Crystal record: NbCoAg (P63/mmc)

This crystal was derived from NbCu2 (P6/mmm; itself a constructed crystal) by replacing 50% of the Cu by Ag in an ordered pattern, then replacing Cu by Co.

Method
We optimised the atoms and lattice with plane-wave r2SCAN in our DFT code, keeping the symmetry. For comparison we relaxed it with the hybrid HSE06 (our DFT code) and PBEsol (our DFT code).

Computing times, on virtual CPUs of a shared AMD EPYC server
Method | k-points | One run
r2SCAN (our DFT code) | 9×9×7 | 57 s on 1 CPU
PBEsol (our DFT code) | 9×9×7 | 35 s on 1 CPU
r2SCAN+SOC (VASP) | 9×9×7 | not given
r2SCAN (our DFT code, second run) | 9×9×7 | 97 s on 1 CPU
HSE06 (our DFT code) | 7×7×6 | 35 s on 8 CPUs
One run is the wall time to compute the 6-atom cell from scratch, at fixed geometry with those k-points, plus any analysis of its bands, orbitals and charges, which differs between methods.

A machine-learned potential finds that this structure, once disturbed, distorts and gains at least 94 meV per atom. r2SCAN tends to overstate a metal's moments. HSE06 tends to make a metal's bands too wide and its moments too large, so a GGA is often nearer to measurement. Bulk NbCoAg was computed with parallel spins. At its relaxed geometry under PBEsol, the lower of two antiparallel starts ends about 20 meV per magnetic atom higher, and no other order was tried. That test may not hold for r2SCAN, which finds much larger moments.

Structure
data_NbCoAg
_symmetry_space_group_name_H-M 'P63/mmc'
_symmetry_Int_Tables_number 194
_cell_length_a 4.426
_cell_length_b 4.426
_cell_length_c 5.394
_cell_angle_alpha 90
_cell_angle_beta 90
_cell_angle_gamma 120
loop_
_atom_site_label
_atom_site_fract_x
_atom_site_fract_y
_atom_site_fract_z
Ag1 0.3333 0.6667 0.25
Co1 0.6667 0.3333 0.25
Nb1 0 0 0

Properties
Method | Formation energy (eV/atom) | Spin moment per atom (μB) | Volume per atom (Å³) | Bulk modulus (GPa)
r2SCAN | 0.349 | 0.43 | 15.25 | n/a
HSE06 | n/a | 0.55 | n/a | n/a
PBEsol | 0.281 | 0.35 | 14.66 | 185

It has no band gap in r2SCAN, and the states at the Fermi level are mainly Co d and Nb d. It has none in HSE06 either. r2SCAN-L in the program VASP has no result, as it failed a test of convergence.

Stability
At 0 K, r2SCAN finds it unstable, with imaginary vibration at the zone centre (down to 285i cm⁻¹). In r2SCAN it is unstable against its elements.